Relaxed structures: I41/amd Sn(101) on R-3m RbLuO2(0001)

2 cells of Sn(101) on 4 of RbLuO2(0001), with [010] along [1-100]; the film is strained by +1.3% and −0.1% in the plane and −0.4% along its normal. The learned potential PET-MAD placed the film on the substrate, for up to three pairs of terminations. DFT then relaxed up to 6 Å on each side of the interface, with the rest of the substrate held and the rest of the film rigid, and the same atoms of each slab alone.

The interface (Lu12O24Rb12Sn20), relaxed in r2SCAN+rVV10:
68
Lattice="-5.0497 -2.9154 0 3.3664 -5.8308 0 0 0 48" pbc="T T F"
Rb -0.092 -5.886 7.216
Rb -1.775 -2.971 7.216
O 1.63 -6.832 9.096
O -0.053 -3.917 9.096
O -1.648 -6.78 9.176
O -3.331 -3.865 9.176
Lu 1.692 -4.853 10.176
Lu 0.008 -1.937 10.176
Lu -0.015 -7.782 10.28
Lu -1.699 -4.866 10.28
O 0.015 -5.821 11.404
O -1.668 -2.906 11.404
O 1.657 -2.93 11.368
O -0.026 -0.015 11.368
Rb -1.683 -6.803 13.454
Rb -3.366 -3.887 13.454
Rb 0 -3.887 13.454
Rb -1.683 -0.972 13.454
O -1.683 -4.859 15.565
O 1.683 -4.859 15.565
O -3.366 -1.944 15.565
O 0 -1.944 15.565
Lu 0 -5.831 16.676
Lu -1.683 -2.915 16.676
Lu 1.683 -2.915 16.676
Lu 0 0 16.676
O -1.683 -6.803 17.787
O -3.366 -3.887 17.787
O 0 -3.887 17.787
O -1.683 -0.972 17.787
Rb -1.683 -4.859 19.898
Rb 1.683 -4.859 19.898
Rb -3.366 -1.944 19.898
Rb 0 -1.944 19.898
O -1.664 -8.732 22.015
O -3.345 -5.819 22.015
O -0.027 -5.845 21.971
O -1.709 -2.93 21.971
Lu 1.685 -6.8 23.069
Lu 0.002 -3.885 23.068
Lu -1.703 -6.813 23.18
Lu -3.383 -3.896 23.186
O 1.633 -4.887 24.143
O -0.046 -1.969 24.137
O -1.639 -4.83 24.223
O -3.321 -1.918 24.224
Rb 0.041 -5.801 26.13
Rb -1.568 -2.85 26.143
Sn -2.628 -5.266 29.296
Sn 1.612 -6.618 29.53
Sn -4.027 -2.706 29.723
Sn 0.094 -4.127 29.815
Sn -1.763 -6.694 31.856
Sn -0.92 -2.331 31.956
Sn -3.277 -4.081 32.412
Sn 0.932 -5.531 32.488
Sn -0.983 -8.04 34.625
Sn -0.142 -3.667 34.625
Sn -2.462 -5.48 35.333
Sn -1.621 -1.107 35.333
Sn 0.631 -5.01 37.477
Sn -3.577 -3.552 37.477
Sn -1.702 -6.803 38.088
Sn -0.86 -2.429 38.088
Sn 1.375 -6.305 40.159
Sn -2.833 -4.847 40.159
Sn -0.916 -8.172 40.693
Sn -0.074 -3.799 40.693

The strained slab of I41/amd Sn(101) alone (Sn20), relaxed in r2SCAN+rVV10:
20
Lattice="-5.0497 -2.9154 0 3.3664 -5.8308 0 0 0 25.6" pbc="T T F"
Sn 1.517 -6.591 7.255
Sn -2.692 -5.134 7.255
Sn 0.062 -4.072 7.59
Sn -4.146 -2.614 7.59
Sn -1.816 -6.644 9.745
Sn -0.974 -2.271 9.745
Sn 0.874 -5.471 10.258
Sn -3.334 -4.013 10.258
Sn -1.046 -7.96 12.441
Sn -0.205 -3.587 12.441
Sn -2.526 -5.401 13.148
Sn -1.684 -1.028 13.148
Sn 0.568 -4.93 15.292
Sn -3.641 -3.473 15.292
Sn -1.765 -6.723 15.903
Sn -0.924 -2.35 15.903
Sn 1.312 -6.225 17.975
Sn -2.896 -4.768 17.975
Sn -0.979 -8.092 18.509
Sn -0.137 -3.719 18.509
